Relaxed structures from a DFT study of Al substituting for Ir at the coincidence interface of IrAl(110) with Ta-terminated WC-type TaN(0001)

They can include metastable forms and reference structures, such as a clean host or a free molecule. Learned potentials proposed many of the starting structures, and made any amorphous part.

A periodic cell (Al55Ir53N48Ta64), relaxed in r2SCAN with the first 50 atoms held:
220
Lattice="8.9807 4.2335 0 -8.9807 8.4671 0 -0.5475 1.3397 24.128" pbc="T T T"
Ir -3.8 4.729 0.184
Ir -0.781 4.679 0.174
Ir 2.305 4.663 0.249
Al 0.721 6.828 0.224
Al 3.76 6.801 0.234
Al -5.242 6.853 0.241
Al -2.272 6.851 0.223
Ir -0.743 9.007 0.238
Ir 2.211 8.989 0.209
Al -2.178 2.548 0.258
Al 0.869 2.566 0.292
Al 3.873 2.607 0.28
Ir 5.349 4.683 0.311
Ir 8.356 4.711 0.299
Ir -6.637 8.971 0.268
Ir -3.69 8.994 0.253
Al -2.155 11.092 0.263
Al 0.787 11.089 0.253
N 6.431 4.882 20.532
N 3.621 5.139 20.525
N 0.834 5.423 20.512
N -1.95 5.707 20.502
N -4.744 5.977 20.511
N 5.324 7.54 20.527
N 2.542 7.819 20.501
N -0.244 8.087 20.492
N -3.048 8.346 20.498
N -5.87 8.606 20.514
N 1.433 10.465 20.53
N -1.383 10.711 20.544
N 0.279 13.097 20.529
N 1.943 2.751 20.558
N -0.867 3.027 20.556
N -4.211 10.957 20.553
Ta -1.684 7.385 21.946
Ta 0.398 1.987 22.042
Ta 4.907 4.146 22.007
Ta 2.093 4.402 21.99
Ta -0.686 4.708 21.983
Ta -3.432 4.993 21.979
Ta 6.559 6.486 22.028
Ta 3.816 6.78 21.996
Ta 1.089 7.094 21.966
Ta -4.498 7.653 21.966
Ta -7.346 7.911 21.991
Ta 2.78 9.493 21.986
Ta -0.026 9.739 22.005
Ta -2.857 9.975 22.02
Ta -5.717 10.211 22.03
Ta -1.227 12.38 22.002
Al -2.228 4.691 2.3
Al 0.777 4.694 2.305
Al 0.777 8.937 2.349
Al 3.76 8.929 2.322
Ir -0.697 2.576 2.403
Ir 2.311 2.571 2.432
Al 3.791 4.699 2.354
Al 6.8 4.701 2.395
Ir -6.694 6.832 2.422
Ir -3.713 6.824 2.39
Ir -0.728 6.815 2.366
Ir 2.268 6.815 2.366
Ir 5.274 6.815 2.384
Al -8.167 8.936 2.408
Al -5.178 8.94 2.397
Al -2.2 8.941 2.375
Ir -0.694 11.06 2.45
Ir -3.677 11.047 2.455
Al -2.203 2.581 4.483
Al 0.8 2.581 4.498
Al 3.794 2.579 4.525
Ir -3.704 4.696 4.479
Ir -0.71 4.696 4.47
Ir 2.286 4.697 4.486
Ir 5.282 4.7 4.518
Ir 8.278 4.699 4.535
Al -5.199 6.811 4.506
Al -2.209 6.81 4.482
Al 0.781 6.81 4.462
Al 3.78 6.813 4.469
Ir -6.687 8.928 4.538
Ir -3.696 8.923 4.527
Ir -0.706 8.926 4.509
Ir 2.285 8.93 4.489
Al -2.197 11.046 4.535
Al 0.792 11.047 4.527
Ir -0.698 2.574 6.596
Ir 2.286 2.575 6.626
Al -2.203 4.697 6.591
Al 0.791 4.696 6.585
Al 3.787 4.689 6.615
Al 6.766 4.686 6.641
Ir -6.695 6.809 6.633
Ir -3.699 6.807 6.613
Ir -0.705 6.814 6.584
Ir 2.285 6.813 6.569
Ir 5.285 6.809 6.593
Al -8.191 8.922 6.646
Al -5.201 8.925 6.645
Al -2.203 8.928 6.632
Al 0.791 8.931 6.612
Al 3.8 8.932 6.602
Ir -3.703 11.043 6.644
Ir -0.711 11.044 6.647
Al -2.158 2.579 8.689
Ir -3.675 4.635 8.735
Ir -0.691 4.708 8.665
Ir 2.283 4.702 8.688
Ir 8.258 4.689 8.744
Al -2.188 6.81 8.726
Al 0.813 6.817 8.712
Al 3.761 6.811 8.673
Ir -3.71 8.925 8.731
Ir -0.699 8.922 8.719
Ir 2.307 8.92 8.686
Al 0.779 2.58 8.766
Al 3.766 2.575 8.789
Ir 5.267 4.744 8.773
Al -5.191 6.807 8.765
Ir -6.714 8.927 8.753
Al -2.233 11.038 8.812
Al 0.773 11.038 8.809
Ir -3.641 6.801 10.807
Ir -0.623 6.836 10.824
Ir 2.377 6.835 10.837
Al 0.876 8.904 10.833
Al 3.826 8.996 10.842
Ir 2.21 2.62 10.906
Ir -0.768 2.662 10.858
Al 0.79 4.734 10.867
Al 3.703 4.676 10.886
Al 6.749 4.684 10.897
Al -2.113 4.794 10.871
Ir -6.698 6.787 10.876
Al 5.305 6.868 10.866
Al -8.272 8.947 10.898
Al -5.222 8.913 10.886
Al -2.191 8.898 10.866
Ir -0.785 11.026 10.943
Ir -3.797 11.063 10.928
Ta 0.526 2.062 13.242
Ta -0.674 4.705 13.244
Ta 6.673 6.545 13.23
Ta 3.831 6.786 13.216
Ta 0.96 7.015 13.199
Ta -1.851 7.288 13.224
Ta 5.041 4.215 13.288
Ta 2.188 4.468 13.262
Ta -3.515 4.957 13.264
Ta -4.593 7.587 13.259
Ta -7.326 7.896 13.282
Ta 2.665 9.446 13.266
Ta -0.108 9.741 13.263
Ta -2.865 10.027 13.27
Ta -5.639 10.293 13.261
Ta -1.121 12.409 13.31
N 1.99 2.793 14.72
N -0.828 3.038 14.705
N 3.668 5.168 14.732
N 0.836 5.421 14.717
N -1.986 5.681 14.724
N -4.795 5.947 14.734
N 5.329 7.528 14.705
N 2.507 7.784 14.687
N -0.301 8.058 14.691
N -3.09 8.342 14.723
N -5.875 8.621 14.748
N 1.4 10.458 14.738
N -1.385 10.739 14.747
N -4.183 11.004 14.738
N 6.492 4.911 14.752
N -8.665 8.885 14.758
Ta 1.029 7.091 16.146
Ta 0.481 2.076 16.175
Ta 4.973 4.191 16.183
Ta 2.16 4.452 16.166
Ta -0.654 4.71 16.157
Ta -3.464 4.973 16.162
Ta 6.651 6.568 16.169
Ta 3.839 6.828 16.157
Ta -1.777 7.358 16.155
Ta -4.579 7.626 16.17
Ta -7.378 7.895 16.185
Ta 2.712 9.471 16.166
Ta -0.088 9.74 16.17
Ta -2.889 10.011 16.177
Ta -5.693 10.279 16.179
Ta -1.199 12.395 16.193
N 1.968 2.779 17.635
N -0.841 3.041 17.63
N 6.459 4.896 17.642
N 3.649 5.157 17.63
N 0.841 5.42 17.615
N -1.963 5.685 17.612
N -4.767 5.953 17.617
N 5.332 7.536 17.622
N 2.529 7.803 17.611
N -0.273 8.07 17.608
N -3.079 8.338 17.616
N -5.884 8.604 17.63
N -8.692 8.869 17.641
N 1.41 10.454 17.625
N -1.394 10.719 17.633
N -4.203 10.983 17.636
Ta 0.465 2.065 19.097
Ta 4.955 4.178 19.096
Ta 2.148 4.441 19.084
Ta -0.654 4.708 19.075
Ta -3.454 4.978 19.073
Ta 6.639 6.562 19.09
Ta 3.837 6.827 19.076
Ta 1.039 7.096 19.061
Ta -1.76 7.364 19.058
Ta -4.566 7.629 19.072
Ta -7.379 7.893 19.09
Ta 2.727 9.481 19.074
Ta -0.077 9.746 19.08
Ta -2.887 10.008 19.088
Ta -5.701 10.269 19.094
Ta -1.212 12.386 19.099

A periodic cell (Al55Ir53N48Ta64), relaxed in r2SCAN with the first 50 atoms held:
220
Lattice="8.9807 4.2335 0 -8.9807 8.4671 0 -0.5475 1.3397 24.128" pbc="T T T"
Ir -3.8 4.729 0.184
Ir -0.781 4.679 0.174
Ir 2.305 4.663 0.249
Al 0.721 6.828 0.224
Al 3.76 6.801 0.234
Al -5.242 6.853 0.241
Al -2.272 6.851 0.223
Ir -0.743 9.007 0.238
Ir 2.211 8.989 0.209
Al -2.178 2.548 0.258
Al 0.869 2.566 0.292
Al 3.873 2.607 0.28
Ir 5.349 4.683 0.311
Ir 8.356 4.711 0.299
Ir -6.637 8.971 0.268
Ir -3.69 8.994 0.253
Al -2.155 11.092 0.263
Al 0.787 11.089 0.253
N 6.431 4.882 20.532
N 3.621 5.139 20.525
N 0.834 5.423 20.512
N -1.95 5.707 20.502
N -4.744 5.977 20.511
N 5.324 7.54 20.527
N 2.542 7.819 20.501
N -0.244 8.087 20.492
N -3.048 8.346 20.498
N -5.87 8.606 20.514
N 1.433 10.465 20.53
N -1.383 10.711 20.544
N 0.279 13.097 20.529
N 1.943 2.751 20.558
N -0.867 3.027 20.556
N -4.211 10.957 20.553
Ta -1.684 7.385 21.946
Ta 0.398 1.987 22.042
Ta 4.907 4.146 22.007
Ta 2.093 4.402 21.99
Ta -0.686 4.708 21.983
Ta -3.432 4.993 21.979
Ta 6.559 6.486 22.028
Ta 3.816 6.78 21.996
Ta 1.089 7.094 21.966
Ta -4.498 7.653 21.966
Ta -7.346 7.911 21.991
Ta 2.78 9.493 21.986
Ta -0.026 9.739 22.005
Ta -2.857 9.975 22.02
Ta -5.717 10.211 22.03
Ta -1.227 12.38 22.002
Al -2.229 4.689 2.301
Al 0.776 4.693 2.306
Al 0.776 8.934 2.347
Al 3.76 8.928 2.322
Ir -0.697 2.575 2.404
Ir 2.31 2.57 2.432
Al 3.79 4.697 2.354
Al 6.799 4.7 2.394
Ir -6.695 6.83 2.422
Ir -3.713 6.825 2.39
Ir -0.728 6.81 2.367
Ir 2.267 6.814 2.367
Ir 5.273 6.814 2.384
Al -8.167 8.936 2.409
Al -5.179 8.939 2.398
Al -2.199 8.938 2.374
Ir -0.694 11.06 2.45
Ir -3.676 11.044 2.454
Al -2.204 2.58 4.484
Al 0.794 2.579 4.503
Al 3.797 2.578 4.519
Ir -3.704 4.696 4.475
Ir -0.71 4.691 4.476
Ir 2.283 4.694 4.487
Ir 5.283 4.696 4.513
Ir 8.278 4.699 4.539
Al -5.2 6.81 4.506
Al -2.208 6.806 4.482
Al 0.784 6.806 4.469
Al 3.776 6.81 4.467
Ir -6.689 8.928 4.539
Ir -3.695 8.922 4.528
Ir -0.706 8.92 4.505
Ir 2.283 8.928 4.489
Al -2.195 11.043 4.533
Al 0.79 11.045 4.526
Ir -0.706 2.571 6.614
Ir 2.291 2.574 6.618
Al -2.191 4.693 6.591
Al 0.784 4.694 6.599
Al 3.78 4.693 6.604
Al 6.777 4.684 6.639
Ir -6.698 6.808 6.632
Ir -3.698 6.808 6.606
Ir -0.704 6.805 6.593
Ir 2.288 6.808 6.582
Ir 5.277 6.806 6.58
Al -5.197 8.921 6.642
Al -2.204 8.924 6.63
Al 0.793 8.926 6.612
Al 3.788 8.927 6.591
Ir -3.702 11.042 6.64
Ir -0.71 11.037 6.647
Al -8.203 8.916 6.655
Al -2.241 2.573 8.701
Al 0.818 2.569 8.72
Ir -0.695 4.64 8.736
Ir -3.679 4.687 8.664
Ir 2.288 4.709 8.692
Ir 5.26 4.697 8.719
Al -2.181 6.804 8.725
Al 0.806 6.808 8.711
Al 3.797 6.819 8.723
Ir -6.709 8.918 8.746
Ir -3.71 8.923 8.735
Ir -0.701 8.916 8.714
Ir 2.305 8.915 8.691
Al 3.764 2.567 8.789
Ir 8.248 4.732 8.796
Al -5.195 6.804 8.763
Al -2.224 11.034 8.808
Al 0.768 11.039 8.81
Ir -3.649 6.803 10.809
Ir -0.634 6.824 10.821
Al 0.853 8.91 10.83
Al 3.877 8.944 10.837
Al -0.728 2.646 10.919
Ir 2.195 2.642 10.882
Al 3.739 4.731 10.878
Al 6.66 4.674 10.896
Al -2.192 4.782 10.859
Al 0.834 4.791 10.876
Ir -6.686 6.771 10.875
Ir 2.344 6.86 10.857
Ir 5.32 6.859 10.86
Al -8.21 8.901 10.895
Al -5.233 8.916 10.888
Al -2.185 8.893 10.864
Ir -0.789 11.02 10.941
Ir -3.8 11.066 10.927
Ta -3.508 4.937 13.239
Ta 6.686 6.545 13.236
Ta 3.819 6.767 13.221
Ta 0.959 7.026 13.214
Ta -1.856 7.293 13.228
Ta -4.589 7.579 13.25
Ta 0.534 2.069 13.264
Ta 5.03 4.212 13.284
Ta 2.184 4.467 13.252
Ta -0.669 4.707 13.257
Ta -7.316 7.883 13.29
Ta 2.661 9.431 13.256
Ta -0.119 9.755 13.265
Ta -2.864 10.034 13.267
Ta -5.641 10.283 13.262
Ta -1.118 12.437 13.292
N 1.996 2.793 14.721
N -0.826 3.044 14.724
N 6.491 4.913 14.748
N 3.664 5.164 14.734
N 0.837 5.428 14.725
N -1.988 5.682 14.721
N -4.792 5.933 14.718
N 5.329 7.516 14.699
N 2.505 7.779 14.692
N -0.302 8.063 14.693
N -3.091 8.345 14.722
N -5.873 8.617 14.747
N 1.403 10.457 14.737
N -1.386 10.742 14.742
N -4.184 11.008 14.739
N -8.66 8.887 14.758
Ta 0.482 2.076 16.182
Ta 4.973 4.191 16.182
Ta 2.16 4.452 16.168
Ta -0.654 4.712 16.161
Ta -3.464 4.972 16.155
Ta 6.652 6.568 16.172
Ta 3.839 6.827 16.158
Ta 1.028 7.092 16.151
Ta -1.778 7.358 16.154
Ta -4.578 7.625 16.167
Ta -7.377 7.894 16.185
Ta 2.713 9.47 16.162
Ta -0.088 9.742 16.169
Ta -2.889 10.012 16.176
Ta -5.691 10.279 16.179
Ta -1.199 12.396 16.19
N 1.969 2.779 17.636
N -0.841 3.041 17.633
N 6.459 4.895 17.641
N 3.649 5.156 17.63
N 0.842 5.421 17.617
N -1.963 5.686 17.611
N -4.766 5.952 17.614
N 5.332 7.537 17.621
N 2.529 7.803 17.611
N -0.274 8.072 17.608
N -3.079 8.338 17.615
N -5.883 8.603 17.629
N -8.691 8.868 17.642
N 1.411 10.454 17.624
N -1.395 10.72 17.631
N -4.202 10.983 17.637
Ta 0.466 2.065 19.099
Ta 4.956 4.178 19.096
Ta 2.148 4.441 19.085
Ta -0.654 4.709 19.076
Ta -3.454 4.978 19.071
Ta 6.639 6.562 19.091
Ta 3.838 6.827 19.076
Ta 1.039 7.097 19.062
Ta -1.76 7.364 19.058
Ta -4.566 7.629 19.071
Ta -7.378 7.892 19.09
Ta 2.727 9.481 19.073
Ta -0.077 9.747 19.08
Ta -2.887 10.008 19.087
Ta -5.701 10.268 19.095
Ta -1.212 12.386 19.098

A periodic cell (Al55Ir53N48Ta64), relaxed in r2SCAN with the first 50 atoms held:
220
Lattice="8.9807 4.2335 0 -8.9807 8.4671 0 -0.5475 1.3397 24.128" pbc="T T T"
Ir -3.8 4.729 0.184
Ir -0.781 4.679 0.174
Ir 2.305 4.663 0.249
Al 0.721 6.828 0.224
Al 3.76 6.801 0.234
Al -5.242 6.853 0.241
Al -2.272 6.851 0.223
Ir -0.743 9.007 0.238
Ir 2.211 8.989 0.209
Al -2.178 2.548 0.258
Al 0.869 2.566 0.292
Al 3.873 2.607 0.28
Ir 5.349 4.683 0.311
Ir 8.356 4.711 0.299
Ir -6.637 8.971 0.268
Ir -3.69 8.994 0.253
Al -2.155 11.092 0.263
Al 0.787 11.089 0.253
N 6.431 4.882 20.532
N 3.621 5.139 20.525
N 0.834 5.423 20.512
N -1.95 5.707 20.502
N -4.744 5.977 20.511
N 5.324 7.54 20.527
N 2.542 7.819 20.501
N -0.244 8.087 20.492
N -3.048 8.346 20.498
N -5.87 8.606 20.514
N 1.433 10.465 20.53
N -1.383 10.711 20.544
N 0.279 13.097 20.529
N 1.943 2.751 20.558
N -0.867 3.027 20.556
N -4.211 10.957 20.553
Ta -1.684 7.385 21.946
Ta 0.398 1.987 22.042
Ta 4.907 4.146 22.007
Ta 2.093 4.402 21.99
Ta -0.686 4.708 21.983
Ta -3.432 4.993 21.979
Ta 6.559 6.486 22.028
Ta 3.816 6.78 21.996
Ta 1.089 7.094 21.966
Ta -4.498 7.653 21.966
Ta -7.346 7.911 21.991
Ta 2.78 9.493 21.986
Ta -0.026 9.739 22.005
Ta -2.857 9.975 22.02
Ta -5.717 10.211 22.03
Ta -1.227 12.38 22.002
Al -2.233 4.688 2.299
Al 0.773 4.692 2.303
Al 0.772 8.933 2.35
Al 3.755 8.925 2.323
Ir -0.701 2.572 2.402
Ir 2.304 2.568 2.433
Al 3.787 4.696 2.355
Al 6.794 4.697 2.396
Ir -6.699 6.828 2.422
Ir -3.718 6.823 2.39
Ir -0.733 6.815 2.363
Ir 2.263 6.812 2.368
Ir 5.269 6.812 2.385
Al -8.172 8.933 2.409
Al -5.184 8.937 2.399
Al -2.204 8.938 2.377
Ir -0.699 11.056 2.45
Ir -3.683 11.042 2.454
Al -2.211 2.575 4.484
Al 0.786 2.575 4.503
Al 3.78 2.573 4.522
Ir -3.713 4.691 4.474
Ir -0.718 4.693 4.458
Ir 2.276 4.69 4.487
Ir 5.273 4.692 4.515
Ir 8.269 4.692 4.537
Al -5.206 6.806 4.504
Al -2.218 6.804 4.481
Al 0.775 6.805 4.467
Al 3.771 6.806 4.473
Ir -6.7 8.921 4.54
Ir -3.705 8.919 4.53
Ir -0.716 8.92 4.512
Ir 2.275 8.924 4.491
Al -2.205 11.04 4.534
Al 0.781 11.039 4.527
Ir -0.717 2.569 6.6
Ir 2.269 2.563 6.63
Al -2.209 4.685 6.578
Al 0.778 4.686 6.584
Al 3.767 4.686 6.61
Al 6.768 4.686 6.641
Ir -6.705 6.796 6.63
Ir -3.712 6.799 6.607
Ir -0.717 6.805 6.583
Ir 2.275 6.804 6.581
Ir 5.274 6.798 6.589
Al -5.217 8.913 6.645
Al -2.215 8.913 6.643
Al 0.771 8.916 6.627
Al 3.778 8.916 6.597
Ir -3.725 11.034 6.633
Ir -0.723 11.032 6.649
Al -8.215 8.917 6.658
Al -2.202 2.562 8.736
Ir -3.694 4.667 8.668
Ir -0.709 4.685 8.652
Ir 2.27 4.694 8.689
Ir 5.254 4.693 8.723
Al -2.195 6.8 8.726
Al 0.783 6.806 8.711
Al 3.786 6.801 8.715
Ir -3.746 8.904 8.736
Ir 2.285 8.895 8.7
Al 0.754 2.559 8.763
Al 3.736 2.561 8.798
Ir 8.247 4.628 8.788
Al -5.211 6.782 8.781
Ir -6.725 8.902 8.762
Ir -0.74 8.96 8.774
Al -2.291 11.024 8.761
Al 0.801 11.015 8.777
Al -2.16 4.702 10.847
Ir -3.657 6.739 10.812
Ir -0.651 6.774 10.814
Ir 2.333 6.804 10.845
Al 3.848 8.906 10.831
Ir -0.754 2.639 10.884
Ir 2.191 2.622 10.908
Al 0.775 4.712 10.861
Al 3.732 4.699 10.87
Al 6.691 4.746 10.914
Ir -6.742 6.73 10.905
Ir 5.28 6.842 10.867
Al -2.277 8.815 10.885
Al 0.841 8.84 10.866
Al -5.257 8.891 10.899
Al -8.254 8.953 10.915
Ir -3.777 11.06 10.905
Al -0.849 10.995 11.01
Ta 0.537 2.078 13.25
Ta -0.669 4.71 13.248
Ta -3.506 4.947 13.241
Ta 6.677 6.545 13.237
Ta 3.821 6.776 13.217
Ta 0.965 7.011 13.207
Ta -1.839 7.29 13.23
Ta 5.045 4.215 13.27
Ta 2.195 4.476 13.255
Ta -4.57 7.602 13.258
Ta -7.312 7.91 13.294
Ta 2.678 9.455 13.263
Ta -0.088 9.757 13.263
Ta -2.842 10.03 13.28
Ta -5.642 10.288 13.262
Ta -1.127 12.417 13.314
N 1.996 2.797 14.723
N -0.822 3.041 14.711
N 3.671 5.17 14.732
N 0.841 5.426 14.723
N -1.984 5.679 14.72
N -4.783 5.945 14.726
N 5.332 7.524 14.702
N 2.512 7.789 14.686
N -0.293 8.061 14.691
N -3.079 8.347 14.728
N -5.864 8.624 14.749
N 1.423 10.471 14.739
N -4.178 11.01 14.735
N 6.489 4.917 14.754
N -8.655 8.894 14.758
N -1.385 10.739 14.756
Ta 1.032 7.095 16.148
Ta 0.486 2.079 16.178
Ta 4.975 4.193 16.18
Ta 2.163 4.455 16.166
Ta -0.65 4.713 16.158
Ta -3.459 4.974 16.157
Ta 6.654 6.57 16.17
Ta 3.842 6.83 16.157
Ta -1.77 7.36 16.155
Ta -4.571 7.628 16.169
Ta -7.371 7.899 16.188
Ta 2.719 9.473 16.164
Ta -0.081 9.745 16.169
Ta -2.884 10.014 16.179
Ta -5.687 10.283 16.178
Ta -1.194 12.397 16.191
N 1.971 2.781 17.636
N -0.839 3.043 17.631
N 6.462 4.897 17.641
N 3.652 5.158 17.629
N 0.844 5.422 17.617
N -1.96 5.687 17.612
N -4.763 5.955 17.616
N 5.335 7.538 17.621
N 2.532 7.805 17.612
N -0.27 8.074 17.608
N -3.074 8.34 17.617
N -5.879 8.606 17.631
N -8.689 8.871 17.643
N 1.414 10.456 17.625
N -1.39 10.722 17.634
N -4.2 10.985 17.637
Ta 0.467 2.066 19.098
Ta 4.957 4.179 19.095
Ta 2.15 4.442 19.084
Ta -0.652 4.71 19.075
Ta -3.452 4.979 19.071
Ta 6.64 6.563 19.09
Ta 3.839 6.828 19.075
Ta 1.041 7.097 19.061
Ta -1.758 7.365 19.058
Ta -4.564 7.63 19.072
Ta -7.377 7.894 19.09
Ta 2.729 9.482 19.073
Ta -0.075 9.748 19.08
Ta -2.885 10.009 19.088
Ta -5.699 10.27 19.094
Ta -1.211 12.387 19.099

A periodic cell (Al55Ir53N48Ta64), relaxed in r2SCAN with the first 50 atoms held:
220
Lattice="8.9807 4.2335 0 -8.9807 8.4671 0 -0.5475 1.3397 24.128" pbc="T T T"
Ir -3.8 4.729 0.184
Ir -0.781 4.679 0.174
Ir 2.305 4.663 0.249
Al 0.721 6.828 0.224
Al 3.76 6.801 0.234
Al -5.242 6.853 0.241
Al -2.272 6.851 0.223
Ir -0.743 9.007 0.238
Ir 2.211 8.989 0.209
Al -2.178 2.548 0.258
Al 0.869 2.566 0.292
Al 3.873 2.607 0.28
Ir 5.349 4.683 0.311
Ir 8.356 4.711 0.299
Ir -6.637 8.971 0.268
Ir -3.69 8.994 0.253
Al -2.155 11.092 0.263
Al 0.787 11.089 0.253
N 6.431 4.882 20.532
N 3.621 5.139 20.525
N 0.834 5.423 20.512
N -1.95 5.707 20.502
N -4.744 5.977 20.511
N 5.324 7.54 20.527
N 2.542 7.819 20.501
N -0.244 8.087 20.492
N -3.048 8.346 20.498
N -5.87 8.606 20.514
N 1.433 10.465 20.53
N -1.383 10.711 20.544
N 0.279 13.097 20.529
N 1.943 2.751 20.558
N -0.867 3.027 20.556
N -4.211 10.957 20.553
Ta -1.684 7.385 21.946
Ta 0.398 1.987 22.042
Ta 4.907 4.146 22.007
Ta 2.093 4.402 21.99
Ta -0.686 4.708 21.983
Ta -3.432 4.993 21.979
Ta 6.559 6.486 22.028
Ta 3.816 6.78 21.996
Ta 1.089 7.094 21.966
Ta -4.498 7.653 21.966
Ta -7.346 7.911 21.991
Ta 2.78 9.493 21.986
Ta -0.026 9.739 22.005
Ta -2.857 9.975 22.02
Ta -5.717 10.211 22.03
Ta -1.227 12.38 22.002
Al -2.224 4.696 2.297
Al 0.78 4.699 2.305
Al 0.78 8.942 2.348
Al 3.762 8.934 2.321
Ir -0.694 2.581 2.404
Ir 2.313 2.576 2.426
Al 3.793 4.704 2.353
Al 6.802 4.707 2.395
Ir -6.691 6.838 2.423
Ir -3.71 6.832 2.39
Ir -0.724 6.821 2.366
Ir 2.27 6.821 2.367
Ir 5.276 6.821 2.385
Al -8.164 8.943 2.408
Al -5.176 8.947 2.398
Al -2.199 8.947 2.374
Ir -3.674 11.053 2.455
Ir -0.69 11.066 2.451
Al -2.196 2.59 4.486
Al 0.801 2.592 4.503
Al 3.799 2.591 4.525
Ir -3.693 4.708 4.466
Ir -0.704 4.705 4.471
Ir 2.291 4.701 4.483
Ir 5.288 4.709 4.516
Ir 8.285 4.709 4.536
Al -5.2 6.827 4.511
Al -2.202 6.821 4.479
Al 0.796 6.815 4.471
Al 3.78 6.818 4.475
Ir -6.683 8.945 4.538
Ir -3.69 8.937 4.53
Ir -0.703 8.937 4.503
Ir 2.29 8.939 4.485
Al -2.192 11.058 4.536
Al 0.804 11.062 4.534
Ir -0.698 2.587 6.61
Ir 2.292 2.592 6.629
Al -2.19 4.707 6.589
Al 0.805 4.712 6.587
Al 3.785 4.711 6.608
Al 6.781 4.706 6.635
Ir -3.688 6.829 6.6
Ir -0.698 6.826 6.579
Ir 5.294 6.82 6.588
Ir 2.299 6.859 6.612
Al -8.183 8.935 6.647
Al -5.198 8.938 6.644
Al -2.193 8.945 6.639
Al 0.783 8.94 6.588
Al 3.821 8.941 6.56
Ir -3.695 11.061 6.645
Ir -0.702 11.06 6.648
Ir -6.686 6.785 6.673
Al -2.197 2.614 8.744
Ir -3.717 4.708 8.66
Ir -0.682 4.712 8.667
Ir 2.303 4.723 8.695
Ir 5.285 4.712 8.73
Al -2.168 6.829 8.72
Al 0.802 6.802 8.708
Al 3.837 6.799 8.721
Ir -0.643 8.938 8.715
Ir -3.692 8.959 8.736
Al 0.787 2.601 8.771
Al 3.767 2.592 8.797
Ir 8.256 4.722 8.755
Al -5.135 6.885 8.766
Ir -6.708 8.953 8.751
Al 2.337 8.981 8.756
Al -2.21 11.05 8.823
Al 0.747 11.101 8.823
Ir -6.645 6.746 10.819
Ir -3.598 6.813 10.813
Ir -0.619 6.822 10.813
Ir 2.35 6.882 10.819
Ir 2.219 2.648 10.911
Ir -0.736 2.662 10.886
Al -2.14 4.746 10.854
Al 0.803 4.744 10.875
Al 3.743 4.746 10.885
Al 6.715 4.743 10.902
Ir 5.302 6.884 10.871
Al -5.216 8.924 10.884
Al -2.16 8.914 10.854
Al 0.832 8.92 10.894
Al -8.241 8.958 10.897
Al 3.932 8.966 10.906
Ir -3.793 11.089 10.938
Ir -0.767 11.049 10.959
Ta 0.53 2.063 13.246
Ta 6.679 6.531 13.233
Ta 3.818 6.769 13.217
Ta 0.959 7.013 13.203
Ta -1.86 7.277 13.214
Ta -4.608 7.567 13.25
Ta 5.038 4.211 13.289
Ta 2.193 4.461 13.27
Ta -0.665 4.703 13.251
Ta -3.508 4.938 13.25
Ta -7.34 7.88 13.282
Ta 2.645 9.43 13.257
Ta -0.131 9.742 13.287
Ta -2.875 10.019 13.268
Ta -5.645 10.282 13.261
Ta -1.13 12.414 13.306
N 1.99 2.785 14.723
N -0.827 3.035 14.711
N 3.666 5.163 14.739
N 0.836 5.42 14.723
N -1.989 5.673 14.719
N -4.8 5.932 14.722
N 5.326 7.513 14.7
N 2.503 7.777 14.693
N -0.306 8.052 14.693
N -3.096 8.333 14.716
N -5.88 8.61 14.743
N 1.393 10.45 14.739
N -4.188 11.003 14.738
N 6.487 4.906 14.757
N -8.667 8.881 14.758
N -1.395 10.737 14.753
Ta 1.025 7.087 16.149
Ta 0.48 2.071 16.178
Ta 4.97 4.186 16.185
Ta 2.158 4.447 16.169
Ta -0.656 4.706 16.158
Ta -3.466 4.967 16.156
Ta 6.65 6.564 16.171
Ta 3.836 6.823 16.158
Ta -1.781 7.352 16.151
Ta -4.582 7.62 16.165
Ta -7.381 7.89 16.183
Ta 2.709 9.465 16.163
Ta -0.093 9.735 16.175
Ta -2.894 10.006 16.177
Ta -5.695 10.273 16.178
Ta -1.202 12.391 16.195
N 1.967 2.775 17.636
N -0.843 3.038 17.631
N 6.457 4.893 17.643
N 3.648 5.154 17.632
N 0.84 5.417 17.618
N -1.965 5.682 17.611
N -4.769 5.949 17.614
N 5.331 7.534 17.621
N 2.527 7.8 17.612
N -0.277 8.067 17.609
N -3.082 8.333 17.614
N -5.886 8.599 17.628
N -8.693 8.865 17.642
N 1.408 10.451 17.625
N -1.398 10.716 17.634
N -4.205 10.979 17.638
Ta 0.465 2.063 19.098
Ta 4.955 4.176 19.097
Ta 2.147 4.439 19.085
Ta -0.655 4.707 19.075
Ta -3.455 4.976 19.071
Ta 6.638 6.56 19.09
Ta 3.836 6.826 19.076
Ta 1.038 7.094 19.062
Ta -1.762 7.362 19.058
Ta -4.568 7.627 19.071
Ta -7.38 7.891 19.089
Ta 2.725 9.479 19.073
Ta -0.078 9.745 19.081
Ta -2.888 10.005 19.088
Ta -5.702 10.267 19.094
Ta -1.213 12.384 19.099
